Relaxed structures from a DFT study of a free-standing (001) film of 7 cation layers cut from θ (C2/m) Al2O3; indexed on a 11.8 × 2.9 × 5.6 Å cell, bare

They can include metastable forms, forms that only their symmetry keeps from distorting, and reference structures, such as a clean host or a free molecule. Many lattices were held, and may come from another functional. Learned potentials proposed many of the starting structures, and made any amorphous part.

A film (14 Al and 21 O atoms), relaxed in r2SCAN+rVV10:
35
Lattice="2.9037 0 0 1.4518 5.8857 0 0 0 32.5" pbc="T T F"
O 2.908 1.481 6.988
Al 1.457 1.082 7.696
O 2.908 5.163 8.192
Al 1.457 4.301 8.96
O 1.456 2.377 9.223
O 2.908 4.149 10.319
Al 2.908 2.338 10.585
O 2.908 0.476 10.756
Al 2.908 5.571 11.338
O 1.456 2.448 11.801
O 2.908 5.142 13.024
Al 1.456 2.251 13.526
O 2.908 1.335 13.872
Al 1.456 5.398 14.179
O 1.456 3.566 14.764
O 2.908 5.538 15.526
Al 2.908 3.716 16.144
O 2.908 1.885 16.477
Al 1.456 0.948 16.76
O 1.456 4.031 17.279
O 1.456 0.516 18.456
Al 1.456 3.641 18.993
O 2.907 2.674 19.26
Al 2.907 0.82 19.58
O 1.455 4.929 20.25
O 1.455 0.999 20.96
Al 2.907 5.11 21.69
O 2.907 3.284 21.804
Al 1.455 2.394 22.035
O 1.455 5.273 22.86
O 1.455 2.019 23.715
Al 2.907 2.066 24.715
Al 1.455 4.952 24.683
O 2.907 3.893 25.014
O 2.907 0.566 25.512
